Relaxed structures from a DFT study of interstitial Cl in amorphous In-Ga-Zn oxide (In:Ga:Zn = 2:3:1)

They can include metastable forms and reference structures, such as a clean host or a free molecule. Learned potentials proposed many of the starting structures, and made any amorphous part.

A periodic cell (ClGa36In24O102Zn12, charge -1), relaxed in r2SCAN:
175
Lattice="13.0351 0 0 0 13.0351 0 0 0 13.0351" pbc="T T T"
O 0.663 7.937 0.013
Ga 1.672 1.071 0.078
Ga 8.607 4.295 0.111
O 11.301 6.87 0.212
Ga 5.551 3.337 0.34
O 5.622 9.87 0.255
O 3.499 0.885 0.401
O 6.788 4.667 0.498
Ga 3.587 5.649 0.509
Ga 0.107 6.204 0.605
O 8.423 0.065 0.92
O 8.515 10.268 0.936
O 12.535 4.369 1.047
In 6.816 11.543 1.003
Ga 4.327 8.774 1.194
O 11.7 9.693 1.242
In 0.261 11.116 1.227
Zn 9.732 6.645 1.343
O 8.013 7.565 1.299
O 1.94 5.627 1.361
Ga 12.043 1.276 1.523
O 0.798 1.696 1.592
O 9.588 4.755 1.575
In 10.019 11.591 1.711
O 11.841 12.532 1.859
Ga 4.322 1.117 2.047
O 5.493 2.583 2.026
In 6.43 6.285 1.981
Zn 7.286 1.298 2.083
In 1.232 3.689 2.097
O 4.522 5.46 2.079
O 5.804 12.97 2.084
O 2.877 8.711 2.386
O 12.934 6.89 2.538
O 5.642 8.208 2.494
O 10.99 2.205 2.698
O 2.936 2.754 2.843
In 11.175 4.287 2.835
In 11.609 8.461 2.908
In 8.272 9.082 2.889
In 1.912 7.041 3.087
O 1.192 11.313 3.067
Zn 4.421 3.976 3.246
O 9.827 7.408 3.236
O 7.213 10.901 3.161
O 8.103 2.378 3.391
O 10.118 10.141 3.351
O 9.438 12.848 3.491
O 3.713 0.268 3.57
O 7.225 5.495 3.689
O 0.045 4.11 3.76
Ga 9.69 1.583 3.853
Zn 5.333 12.109 3.948
In 2.633 10.101 3.996
Ga 2.578 1.517 4.23
Zn 7.102 3.654 4.434
Zn 5.588 8.752 4.389
Ga 8.178 11.916 4.391
O 12.445 9.5 4.451
O 4.578 10.412 4.455
O 0.885 0.947 4.617
O 2.373 5.628 4.582
Ga 0.515 12.193 4.608
O 10.212 4.802 4.688
In 8.754 6.333 4.706
O 5.214 3.747 4.921
O 7.605 8.569 4.888
O 2.088 8.291 5.048
Ga 10.958 10.552 5.1
O 6.781 12.875 5.076
Ga 0.693 5.06 5.158
O 11.814 12.184 5.185
O 10.272 1.971 5.56
O 5.195 7.342 5.727
O 9.129 10.904 5.657
O 1.802 11.236 5.687
O 2.699 2.453 5.78
O 12.871 6.56 5.9
In 0.253 8.678 6.107
Ga 9.819 3.66 6.154
O 7.985 3.861 6.189
In 3.234 6.875 6.192
Zn 0.734 2.088 6.268
Ga 4.079 3.538 6.3
Ga 7.931 9.678 6.372
Zn 11.065 0.428 6.521
O 0.357 4.049 6.656
O 8.236 6.726 6.713
Ga 6.278 12.598 6.843
O 4.441 12.83 6.752
O 11.555 9.893 6.904
O 6.485 10.705 6.863
Ga 3.107 11.531 6.961
Ga 6.36 6.951 7.09
O 3.241 4.943 7.218
O 12.566 1.157 7.448
Ga 12.155 5.803 7.445
O 10.737 4.595 7.519
O 4.94 2.766 7.725
O 9.685 12.654 7.671
O 7.001 0.936 7.837
O 3.642 9.949 7.796
In 6.971 3.29 7.904
Ga 9.406 7.413 7.935
O 8.923 9.26 7.936
O 5.947 5.449 8.049
O 11.199 7.337 7.99
O 0.951 8.68 8.037
Zn 10.234 10.891 7.99
O 3.477 7.272 8.27
O 6.337 8.405 8.296
In 3.838 1.157 8.392
O 1.959 2.1 8.393
O 9.126 2.549 8.422
In 1.513 4.114 8.441
Ga 5.405 10.023 8.354
O 2.543 12.504 8.421
Ga 8.663 0.769 8.621
Ga 4.205 5.616 8.891
O 0.339 5.778 8.869
Ga 0.397 1.326 9.037
Ga 2.585 8.768 9.027
In 12.188 9.008 8.981
O 5.795 11.636 9.181
In 10.803 3.408 9.255
O 8.813 6.945 9.611
O 12.836 2.984 9.733
Zn 7.692 8.765 9.652
O 11.239 10.685 9.764
O 7.043 3.75 9.944
O 2.953 4.524 9.9
Cl 10.876 0.827 10.103
Ga 2.185 11.889 10.08
O 1.795 10.123 10.177
O 0.678 12.975 10.199
O 8.03 0.419 10.442
O 3.952 1.693 10.504
In 7.172 5.739 10.483
O 5.062 6.065 10.504
Ga 0.66 6.55 10.531
O 4.564 9.335 10.467
Ga 6.961 11.921 10.525
O 2.116 7.689 10.632
O 12.179 7.708 10.678
O 7.969 10.369 10.808
Zn 7.269 2.239 11.043
O 10.951 4.548 10.951
Ga 3.1 3.225 11.178
In 10.382 6.565 11.186
Zn 9.875 10.517 11.17
Ga 4.924 7.712 11.253
O 6.815 7.813 11.271
O 3.521 12.127 11.299
In 12.35 11.996 11.366
Ga 4.595 0.574 11.89
O 0.582 5.381 11.912
O 10.017 8.701 11.908
Ga 1.651 9.093 11.89
Ga 4.433 10.594 11.892
O 1.552 2.562 12.012
In 12.571 3.519 11.953
O 8.642 5.762 12.024
O 13.017 10.152 12.123
O 5.901 12.137 12.061
O 8.677 2.674 12.346
In 9.644 0.867 12.415
O 5.917 1.852 12.369
O 10.497 11.93 12.387
In 7.962 8.79 12.635
O 3.962 4.056 12.659
Ga 11.91 8.65 12.673
O 11.561 1.772 12.834
O 0.836 12.527 12.843
O 3.064 9.766 12.906
O 4.323 7.264 12.995

A periodic cell (ClGa36In24O102Zn12, charge -1), relaxed in HSE06:
175
Lattice="13.0351 0 0 0 13.0351 0 0 0 13.0351" pbc="T T T"
Ga 1.669 1.076 0.072
Ga 8.607 4.289 0.116
O 11.293 6.872 0.213
Ga 5.54 3.351 0.337
O 5.554 9.92 0.305
O 3.496 0.881 0.393
O 6.797 4.661 0.51
Ga 3.581 5.647 0.51
Ga 0.1 6.199 0.6
O 8.437 0.062 0.914
O 8.515 10.278 0.92
O 12.534 4.373 1.05
In 6.811 11.535 0.994
Ga 4.295 8.771 1.203
O 11.744 9.687 1.241
In 0.245 11.141 1.242
O 8.018 7.581 1.325
O 1.941 5.624 1.369
Zn 9.733 6.64 1.361
Ga 12.039 1.291 1.516
O 0.789 1.717 1.573
O 9.596 4.752 1.571
In 9.992 11.626 1.719
O 11.817 12.548 1.843
Ga 4.339 1.088 2.023
O 5.473 2.568 2.006
O 4.548 5.422 2.046
In 6.433 6.283 1.988
Zn 7.295 1.292 2.09
In 1.214 3.7 2.11
O 5.822 12.961 2.08
O 2.852 8.705 2.401
O 12.937 6.911 2.523
O 5.6 8.167 2.48
O 10.991 2.207 2.707
In 11.164 4.279 2.836
O 2.901 2.782 2.872
In 11.623 8.474 2.899
In 8.311 9.099 2.89
In 1.892 7.043 3.085
O 7.238 10.894 3.145
O 1.175 11.301 3.08
Zn 4.421 3.954 3.234
O 9.848 7.428 3.243
O 10.137 10.163 3.328
O 8.101 2.378 3.4
O 3.718 0.28 3.549
O 9.422 12.861 3.499
O 7.25 5.51 3.686
O 0.025 4.149 3.752
Ga 9.688 1.591 3.861
Zn 5.322 12.106 3.948
In 2.617 10.09 4.008
Ga 2.598 1.525 4.234
Zn 5.592 8.745 4.36
O 4.566 10.399 4.399
Ga 8.171 11.913 4.39
Zn 7.114 3.672 4.45
O 12.427 9.473 4.465
O 0.909 0.951 4.621
O 2.347 5.655 4.585
Ga 0.533 12.202 4.62
O 10.196 4.812 4.681
In 8.762 6.358 4.699
O 5.218 3.766 4.913
O 7.617 8.573 4.866
O 2.071 8.295 5.069
Ga 10.967 10.556 5.098
O 6.77 12.85 5.079
Ga 0.681 5.063 5.166
O 11.832 12.178 5.19
O 10.277 1.981 5.56
O 9.132 10.894 5.637
O 5.191 7.359 5.732
O 1.827 11.256 5.684
O 2.76 2.396 5.816
O 12.854 6.545 5.925
Ga 9.825 3.669 6.147
In 0.231 8.652 6.112
O 7.994 3.847 6.214
In 3.24 6.875 6.179
Zn 0.771 2.072 6.287
Ga 4.106 3.539 6.302
Ga 7.933 9.677 6.357
Zn 11.083 0.438 6.526
O 0.397 4.026 6.645
O 8.23 6.741 6.7
O 6.48 10.69 6.839
O 4.448 12.822 6.779
O 11.543 9.875 6.896
Ga 6.28 12.589 6.852
Ga 3.103 11.541 6.981
Ga 6.354 6.955 7.09
O 3.252 4.944 7.2
O 12.599 1.131 7.456
O 10.762 4.563 7.519
Ga 12.139 5.806 7.468
O 4.965 2.757 7.721
O 9.705 12.654 7.674
O 7.027 0.927 7.82
O 3.638 9.96 7.812
In 6.987 3.275 7.919
Ga 9.38 7.421 7.942
O 8.907 9.26 7.924
O 5.932 5.452 8.03
O 11.17 7.328 7.994
O 0.92 8.69 8.037
Zn 10.237 10.885 7.986
O 3.451 7.271 8.251
O 6.327 8.402 8.306
Ga 5.408 10.022 8.335
In 3.823 1.18 8.376
O 1.953 2.12 8.425
In 1.537 4.131 8.421
O 2.546 12.524 8.43
O 9.128 2.538 8.458
Ga 8.673 0.757 8.623
Ga 4.214 5.635 8.886
O 0.332 5.756 8.873
Ga 2.559 8.763 9.012
In 12.163 8.99 8.979
Ga 0.394 1.329 9.056
O 5.839 11.615 9.162
In 10.799 3.4 9.265
O 8.799 6.95 9.62
O 12.811 2.969 9.748
Zn 7.671 8.768 9.67
O 11.235 10.663 9.756
O 7.063 3.768 9.941
O 2.974 4.522 9.881
Cl 10.877 0.811 10.111
Ga 2.194 11.892 10.081
O 1.819 10.128 10.17
O 0.677 12.962 10.203
O 8.029 0.412 10.433
O 3.952 1.689 10.491
In 7.178 5.744 10.496
O 5.088 6.099 10.486
Ga 0.641 6.543 10.535
O 4.583 9.34 10.508
Ga 6.964 11.911 10.532
O 2.081 7.693 10.607
O 12.155 7.683 10.657
O 7.978 10.366 10.817
O 10.951 4.549 10.944
Zn 7.279 2.244 11.043
Ga 3.103 3.221 11.163
In 10.383 6.553 11.197
Zn 9.881 10.525 11.174
Ga 4.944 7.723 11.278
O 6.832 7.817 11.318
O 3.524 12.128 11.305
In 12.357 11.981 11.363
Ga 4.599 0.579 11.88
In 12.571 3.518 11.946
O 0.57 5.37 11.909
O 10.035 8.702 11.911
Ga 1.639 9.091 11.872
Ga 4.402 10.591 11.919
O 1.556 2.555 11.994
O 8.647 5.754 12.026
O 13.012 10.142 12.101
O 5.909 12.15 12.058
O 5.9 1.878 12.349
In 9.656 0.869 12.412
O 8.678 2.665 12.361
O 10.511 11.942 12.377
O 3.961 4.068 12.637
In 8.019 8.772 12.645
Ga 11.917 8.647 12.673
O 11.547 1.797 12.839
O 3.025 9.757 12.909
O 0.819 12.533 12.858
O 4.296 7.268 12.993
O 0.651 7.914 13.008
